Relaxed crystal structures

BaTe2O6 (Cmcm), relaxed in r2SCAN0:
{"group": "Cmcm", "cell": {"a": 5.547, "b": 12.832, "c": 7.287}, "sites": [["Ba", "4c", 0, 0.2796, 0.25], ["Te", "4a", 0, 0, 0], ["Te", "4c", 0, 0.5848, 0.25], ["O", "4c", 0, 0.7258, 0.25], ["O", "4c", 0, 0.9549, 0.25], ["O", "16h", 0.2361, 0.1035, 0.0456]]}
